Relaxed structures from a DFT study of Ti(N(CH3)2)Cp adsorbed on Si/Ti-terminated C54-TiSi2(131) (axes a < b < c)

They can include metastable forms and reference structures, such as a clean host or a free molecule. Learned potentials proposed many of the starting structures, and made any amorphous part.

A slab (C7H11NSi48Ti25), relaxed in rev-vdW-DF2 with the first 36 atoms held:
92
Lattice="11.2998 0 0 -0.3276 9.7828 0 0 0 25" pbc="T T F"
Ti 2.534 0.134 6.02
Si -0.004 1.211 6
Si 8.731 2.317 6.04
Ti 6.192 3.394 6.02
Si 3.653 4.472 6
Si 1.088 5.578 6.04
Ti 9.849 6.655 6.02
Si 7.311 7.733 6
Si 4.746 8.839 6.04
Si 6.667 0.95 6.575
Si 4.103 2.057 6.615
Ti 1.564 3.134 6.596
Si 10.325 4.211 6.575
Si 7.76 5.317 6.615
Ti 5.221 6.395 6.596
Si 2.682 7.472 6.575
Si 0.117 8.578 6.615
Ti 8.879 9.656 6.596
Si 4.083 0.167 8.302
Si 1.518 1.274 8.342
Ti 10.279 2.351 8.322
Si 7.74 3.428 8.302
Si 5.175 4.535 8.342
Ti 2.636 5.612 8.322
Si 0.098 6.689 8.302
Si 8.832 7.796 8.342
Ti 6.294 8.873 8.322
Si 8.189 1.013 8.918
Ti 5.651 2.09 8.898
Si 3.112 3.168 8.878
Si 0.547 4.274 8.918
Ti 9.308 5.351 8.898
Si 6.769 6.428 8.878
Si 4.204 7.535 8.918
Ti 1.666 8.612 8.898
Si 10.427 9.69 8.878
Si 5.61 0.237 10.646
Si 0.515 2.396 10.619
Si 4.176 5.641 10.623
Si 7.831 8.898 10.61
Ti 3.05 1.337 10.698
Si 9.248 3.517 10.679
Ti 6.71 4.586 10.656
Si 1.609 6.792 10.693
Ti 10.358 7.853 10.684
Ti 9.728 1.035 11.175
Si 7.215 2.135 11.184
Ti 2.091 4.314 11.24
Si 10.885 5.412 11.175
Ti 5.745 7.557 11.217
Si 3.244 8.676 11.203
Si 4.629 3.254 11.306
Si 8.26 6.518 11.278
Si 0.637 9.773 11.275
Ti 7.135 0.245 12.861
Si 4.699 1.265 12.914
Ti 10.771 3.54 12.877
Si 8.327 4.529 12.867
Ti 3.141 6.806 12.896
Si 2.008 2.502 13.017
Si 5.616 5.71 12.97
Si 0.69 7.836 12.992
Si 9.275 9 12.977
Si 11.232 1.062 13.402
Ti 9.843 6.522 13.438
Ti 2.553 0.065 13.489
Si 8.772 2.052 13.47
Si 1.024 5.419 13.493
Si 7.278 7.543 13.492
Si 4.777 8.613 13.543
Ti 6.201 3.225 13.603
Si 3.577 4.374 13.636
Ti 3.88 2.265 15.139
H 1.585 9.533 15.528
N 5.866 2.933 15.651
H 0.859 2.241 15.791
H 6.618 0.949 15.861
C 2.43 0.639 15.957
H 5.302 4.971 15.955
C 1.793 1.898 16.229
C 6.715 1.937 16.334
H 7.781 2.224 16.285
C 5.943 4.201 16.408
H 6.98 4.585 16.436
C 3.602 0.573 16.779
H 3.977 9.525 16.804
C 2.601 2.614 17.134
H 6.44 1.847 17.401
C 3.712 1.791 17.482
H 2.412 3.623 17.494
H 5.616 4.05 17.456
H 4.507 2.061 18.172

A slab (C7H11NSi48Ti25), relaxed in rev-vdW-DF2 with the first 36 atoms held:
92
Lattice="11.2998 0 0 -0.3276 9.7828 0 0 0 25" pbc="T T F"
Ti 2.534 0.134 6.02
Si -0.004 1.211 6
Si 8.731 2.317 6.04
Ti 6.192 3.394 6.02
Si 3.653 4.472 6
Si 1.088 5.578 6.04
Ti 9.849 6.655 6.02
Si 7.311 7.733 6
Si 4.746 8.839 6.04
Si 6.667 0.95 6.575
Si 4.103 2.057 6.615
Ti 1.564 3.134 6.596
Si 10.325 4.211 6.575
Si 7.76 5.317 6.615
Ti 5.221 6.395 6.596
Si 2.682 7.472 6.575
Si 0.117 8.578 6.615
Ti 8.879 9.656 6.596
Si 4.083 0.167 8.302
Si 1.518 1.274 8.342
Ti 10.279 2.351 8.322
Si 7.74 3.428 8.302
Si 5.175 4.535 8.342
Ti 2.636 5.612 8.322
Si 0.098 6.689 8.302
Si 8.832 7.796 8.342
Ti 6.294 8.873 8.322
Si 8.189 1.013 8.918
Ti 5.651 2.09 8.898
Si 3.112 3.168 8.878
Si 0.547 4.274 8.918
Ti 9.308 5.351 8.898
Si 6.769 6.428 8.878
Si 4.204 7.535 8.918
Ti 1.666 8.612 8.898
Si 10.427 9.69 8.878
Si 0.528 2.368 10.607
Si 9.277 3.503 10.647
Si 4.169 5.658 10.612
Si 7.834 8.902 10.621
Si 5.597 0.27 10.691
Ti 3.051 1.33 10.677
Ti 6.708 4.59 10.674
Si 1.612 6.787 10.694
Ti 10.366 7.853 10.681
Ti 9.733 1.036 11.215
Si 7.237 2.161 11.213
Ti 2.085 4.299 11.182
Si 10.89 5.399 11.168
Ti 5.746 7.575 11.228
Si 3.243 8.674 11.175
Si 4.619 3.259 11.266
Si 8.278 6.502 11.285
Si 0.631 9.771 11.291
Ti 7.142 0.286 12.888
Si 4.686 1.32 12.936
Ti 10.807 3.522 12.857
Ti 3.154 6.813 12.881
Si 1.978 2.461 12.951
Si 8.358 4.519 12.976
Si 5.662 5.75 12.953
Si 0.699 7.795 12.987
Si 9.285 8.974 12.981
Ti 2.553 0.005 13.447
Si 3.553 4.331 13.401
Ti 9.854 6.487 13.432
Si 11.258 1.04 13.5
Si 8.773 2.097 13.533
Si 1.109 5.373 13.501
Si 4.714 8.686 13.499
Ti 6.185 3.373 13.612
Si 7.231 7.611 13.589
Ti 7.487 5.584 15.204
H 10.493 6.82 15.358
N 6.144 3.956 15.623
H 5.496 5.995 15.826
C 9.55 6.431 15.83
H 4.207 4.836 15.934
H 7.058 2.103 16.091
H 10.057 4.267 16.189
C 5.272 4.955 16.221
H 8.445 8.34 16.259
C 9.443 5.131 16.437
H 5.321 2.199 16.504
C 6.27 2.766 16.479
C 8.584 7.282 16.465
H 5.361 4.977 17.32
C 8.392 5.178 17.377
C 7.863 6.5 17.392
H 6.524 3.039 17.519
H 8.053 4.35 17.992
H 7.032 6.847 18.003
